Relaxed crystal structures

Ti5Te4 (I4/m), relaxed in PBE:
{"group": "I4/m", "cell": {"a": 10.216, "c": 3.741}, "sites": [["Ti", "2a", 0, 0, 0], ["Ti", "8h", 0.3137, 0.3772, 0], ["Te", "8h", 0.0583, 0.2795, 0]]}

Ti3Te4 (C2/m), relaxed in PBE:
{"group": "I2/m", "cell": {"a": 7.089, "b": 3.81, "c": 12.569, "beta": 90.23}, "sites": [["Ti", "2a", 0, 0, 0], ["Ti", "4i", 0.9511, 0, 0.2471], ["Te", "4i", 0.3414, 0, 0.8932], ["Te", "4i", 0.3241, 0, 0.3651]]}

Ti3Te (Pm-3n), relaxed in PBE:
{"group": "Pm-3n", "cell": {"a": 5.199}, "sites": [["Ti", "6c", 0.25, 0, 0.5], ["Te", "2a", 0, 0, 0]]}

Ti2VTe (P42/mmc), relaxed in PBE:
{"group": "P4_2/mmc", "cell": {"a": 5.079, "c": 5.125}, "sites": [["V", "2e", 0, 0, 0.25], ["Te", "2c", 0, 0.5, 0], ["Ti", "4k", 0.2464, 0.5, 0.5]]}

ScTi5Te2 (P-4m2), relaxed in PBE:
{"group": "P-4m2", "cell": {"a": 5.26, "c": 5.301}, "sites": [["Sc", "1a", 0, 0, 0], ["Ti", "1d", 0, 0, 0.5], ["Te", "2g", 0, 0.5, 0.7468], ["Ti", "4k", 0.2512, 0.5, 0.2565]]}

Sc3Te (Pm-3n), relaxed in PBE:
{"group": "Pm-3n", "cell": {"a": 5.703}, "sites": [["Sc", "6c", 0.25, 0, 0.5], ["Te", "2a", 0, 0, 0]]}

LiTiTe2 (P-3m1), relaxed in PBE:
{"group": "P-3m1", "cell": {"a": 3.975, "c": 6.911}, "sites": [["Ti", "1a", 0, 0, 0], ["Li", "1b", 0, 0, 0.5], ["Te", "2d", "1/3", "2/3", 0.2395]]}

ZrTi5Te2 (P-4m2), relaxed in PBE:
{"group": "P-4m2", "cell": {"a": 5.291, "c": 5.248}, "sites": [["Zr", "1a", 0, 0, 0], ["Ti", "1d", 0, 0, 0.5], ["Te", "2g", 0, 0.5, 0.7424], ["Ti", "4k", 0.2542, 0.5, 0.2474]]}

Ti5Te3 (P63/mcm), relaxed in PBE:
{"group": "P6_3/mcm", "cell": {"a": 8.083, "c": 5.435}, "sites": [["Ti", "4d", "1/3", "2/3", 0], ["Ti", "6g", 0.2663, 0, 0.25], ["Te", "6g", 0.6211, 0, 0.25]]}

Ti2PTe2 (R-3m), relaxed in PBE:
{"group": "R-3m", "cell": {"a": 3.644, "c": 30.474}, "sites": [["P", "3a", 0, 0, 0], ["Ti", "6c", 0, 0, 0.3767], ["Te", "6c", 0, 0, 0.2299]]}

Ti5FeTe2 (I4/mcm), relaxed in PBE:
{"group": "I4/mcm", "cell": {"a": 10.335, "c": 5.252}, "sites": [["Fe", "4a", 0, 0, 0.25], ["Ti", "4b", 0, 0.5, 0.25], ["Ti", "16k", 0.0682, 0.1996, 0], ["Te", "8h", 0.1638, 0.6638, 0]]}

NiTi2Te4 (C2/m), relaxed in PBE:
{"group": "I2/m", "cell": {"a": 6.65, "b": 3.855, "c": 12.56, "beta": 90.51}, "sites": [["Ni", "2a", 0, 0, 0], ["Ti", "4i", 0.9836, 0, 0.2485], ["Te", "4i", 0.3399, 0, 0.8878], ["Te", "4i", 0.3329, 0, 0.3801]]}
